Relaxed structures from a DFT study of these cases:
- Ti in place of one Mo atom 0.6 Å below the Si-terminated Mo3Si(110) surface
- Ti in place of one Mo atom 1.5 Å below the Si-terminated Mo3Si(110) surface
- Ti in place of one Mo atom 2.4 Å below the Si-terminated Mo3Si(110) surface
- Ti in place of one Mo atom 4.1 Å below the Si-terminated Mo3Si(110) surface

They can include metastable forms, forms that only their symmetry keeps from distorting, and reference structures, such as a clean host or a free molecule. Many lattices were held, and may come from another functional. Learned potentials proposed many of the starting structures, and made any amorphous part.

A slab (35 Mo, 16 Si and 1 Ti atoms), relaxed in rev-vdW-DF2 with the first 16 atoms held:
52
Lattice="8.4742 0 0 -2.8247 7.9895 0 0 0 23.9" pbc="T T F"
Si 0 0 5.5
Si 4.237 0 5.5
Si -1.412 3.995 5.5
Si 2.825 3.995 5.5
Mo 6.356 1.498 6.365
Mo 0.706 2.497 6.365
Mo 0.706 5.493 6.365
Mo 3.531 6.491 6.365
Mo 2.119 0 7.23
Mo 3.531 1.997 7.23
Mo 4.943 3.995 7.23
Mo -2.119 5.992 7.23
Mo 7.768 0.499 8.095
Mo -0.706 3.495 8.095
Mo 2.119 4.494 8.095
Mo 2.119 7.49 8.095
Si 1.41 1.999 8.93
Si 5.648 1.998 8.935
Si 0 5.992 8.932
Si 4.235 5.994 8.93
Mo 3.512 0.514 9.83
Mo 3.548 3.484 9.834
Mo 6.336 4.507 9.83
Mo -2.105 7.48 9.835
Mo -0.705 1.998 10.663
Mo 0.706 3.994 10.667
Mo 2.119 5.992 10.667
Mo 3.53 7.988 10.663
Mo 2.113 1.506 11.549
Mo 4.934 5.495 11.55
Mo 4.967 2.48 11.566
Mo -0.704 6.49 11.55
Si 8.462 0.009 12.429
Si -1.414 4.004 12.415
Si 2.828 3.992 12.415
Si 1.403 7.988 12.415
Mo 6.428 1.447 13.283
Mo 0.61 2.535 13.273
Mo 0.784 5.438 13.259
Mo 3.463 6.569 13.273
Mo 2.114 0.008 14.122
Mo 3.535 1.996 14.105
Mo 4.945 3.992 14.105
Mo 6.347 5.994 14.122
Mo -0.785 3.528 15.081
Mo 2.178 4.452 15.058
Mo 2.062 7.554 15.081
Ti 7.85 0.441 15.16
Si 0.059 5.95 15.637
Si 5.688 1.97 15.664
Si 1.38 2.067 15.651
Si 4.16 6 15.652

A slab (35 Mo, 16 Si and 1 Ti atoms), relaxed in rev-vdW-DF2 with the first 16 atoms held:
52
Lattice="8.4742 0 0 -2.8247 7.9895 0 0 0 23.9" pbc="T T F"
Si 0 0 5.5
Si 4.237 0 5.5
Si -1.412 3.995 5.5
Si 2.825 3.995 5.5
Mo 6.356 1.498 6.365
Mo 0.706 2.497 6.365
Mo 0.706 5.493 6.365
Mo 3.531 6.491 6.365
Mo 2.119 0 7.23
Mo 3.531 1.997 7.23
Mo 4.943 3.995 7.23
Mo -2.119 5.992 7.23
Mo 7.768 0.499 8.095
Mo -0.706 3.495 8.095
Mo 2.119 4.494 8.095
Mo 2.119 7.49 8.095
Si 1.41 2.001 8.933
Si 5.65 1.998 8.934
Si 0.003 5.989 8.933
Si 4.236 5.992 8.934
Mo 3.51 0.511 9.83
Mo 3.55 3.484 9.831
Mo 6.337 4.506 9.831
Mo -2.098 7.479 9.83
Mo 6.356 0 10.66
Mo 7.765 1.999 10.669
Mo 0.706 3.995 10.674
Mo 2.121 5.991 10.669
Mo 2.114 1.503 11.547
Mo -0.702 6.486 11.547
Mo 4.945 2.493 11.556
Mo 4.942 5.497 11.556
Si 4.234 0.008 12.419
Si 2.845 3.989 12.438
Si 7.041 4.001 12.438
Si -2.822 7.981 12.419
Mo 6.44 1.439 13.267
Mo 0.629 2.553 13.265
Mo 0.784 5.436 13.265
Mo 3.447 6.551 13.267
Mo 2.119 0 14.105
Mo 3.546 2.004 14.132
Mo 6.341 5.986 14.132
Ti 4.943 3.995 14.158
Mo 7.82 0.459 15.076
Mo -0.749 3.536 15.085
Mo 2.162 4.454 15.084
Mo 2.067 7.531 15.076
Si 1.36 2.025 15.64
Si 0.053 5.965 15.64
Si 5.722 1.956 15.651
Si 4.165 6.034 15.651

A slab (35 Mo, 16 Si and 1 Ti atoms), relaxed in rev-vdW-DF2 with the first 16 atoms held:
52
Lattice="8.4742 0 0 -2.8247 7.9895 0 0 0 23.9" pbc="T T F"
Si 0 0 5.5
Si 4.237 0 5.5
Si -1.412 3.995 5.5
Si 2.825 3.995 5.5
Mo 6.356 1.498 6.365
Mo 0.706 2.497 6.365
Mo 0.706 5.493 6.365
Mo 3.531 6.491 6.365
Mo 2.119 0 7.23
Mo 3.531 1.997 7.23
Mo 4.943 3.995 7.23
Mo -2.119 5.992 7.23
Mo 7.768 0.499 8.095
Mo -0.706 3.495 8.095
Mo 2.119 4.494 8.095
Mo 2.119 7.49 8.095
Si 1.409 2 8.934
Si 5.651 1.996 8.937
Si -0.001 5.993 8.934
Si 4.233 5.994 8.934
Mo 3.512 0.512 9.829
Mo 3.554 3.479 9.839
Mo 6.337 4.508 9.829
Mo -2.106 7.481 9.834
Mo 6.35 0.002 10.676
Mo 7.764 2.002 10.677
Mo 0.705 4 10.666
Mo 2.114 5.991 10.666
Mo 2.113 1.509 11.551
Mo 4.952 2.491 11.564
Mo 4.932 5.495 11.551
Mo -0.71 6.494 11.558
Si 4.231 0.014 12.415
Si 8.453 0.015 12.429
Si 2.82 3.998 12.418
Si 7.047 3.996 12.415
Ti 6.417 1.454 13.256
Mo 0.622 2.557 13.264
Mo 0.778 5.442 13.271
Mo 3.446 6.551 13.264
Mo 2.106 0.011 14.114
Mo 3.518 2.008 14.114
Mo 4.929 4.004 14.114
Mo 6.341 6 14.114
Mo 7.822 0.462 15.085
Mo -0.792 3.55 15.063
Mo 2.169 4.459 15.089
Mo 2.039 7.554 15.063
Si 5.715 1.951 15.638
Si 1.331 2.052 15.643
Si 0.048 5.959 15.64
Si 4.159 6.051 15.643

A slab (35 Mo, 16 Si and 1 Ti atoms), relaxed in rev-vdW-DF2 with the first 16 atoms held:
52
Lattice="8.4742 0 0 -2.8247 7.9895 0 0 0 23.9" pbc="T T F"
Si 0 0 5.5
Si 4.237 0 5.5
Si -1.412 3.995 5.5
Si 2.825 3.995 5.5
Mo 6.356 1.498 6.365
Mo 0.706 2.497 6.365
Mo 0.706 5.493 6.365
Mo 3.531 6.491 6.365
Mo 2.119 0 7.23
Mo 3.531 1.997 7.23
Mo 4.943 3.995 7.23
Mo -2.119 5.992 7.23
Mo 7.768 0.499 8.095
Mo -0.706 3.495 8.095
Mo 2.119 4.494 8.095
Mo 2.119 7.49 8.095
Si 1.409 2.005 8.931
Si 5.64 2.004 8.948
Si 0.004 5.989 8.929
Si 4.229 5.992 8.931
Mo 3.507 0.522 9.828
Mo 3.551 3.481 9.84
Mo 6.327 4.509 9.828
Mo -2.102 7.478 9.824
Mo 6.35 0.002 10.666
Mo 7.764 2.002 10.666
Mo 0.699 4 10.666
Mo 2.112 5.998 10.666
Mo -0.711 6.495 11.547
Mo 2.111 1.512 11.552
Ti 4.935 2.503 11.555
Mo 4.928 5.495 11.552
Si 4.23 0.023 12.41
Si 8.462 0.008 12.406
Si 2.83 3.991 12.407
Si 7.037 3.993 12.41
Mo 6.411 1.459 13.253
Mo 0.612 2.561 13.267
Mo 0.778 5.442 13.263
Mo 3.439 6.559 13.267
Mo 2.102 0.006 14.109
Mo 3.508 2.008 14.119
Mo 4.926 4.013 14.119
Mo 6.344 6.006 14.109
Mo 7.811 0.47 15.052
Mo -0.787 3.551 15.075
Mo 2.165 4.462 15.075
Mo 2.04 7.549 15.075
Si 5.692 1.967 15.632
Si 1.333 2.05 15.644
Si 0.048 5.959 15.639
Si 4.161 6.05 15.644
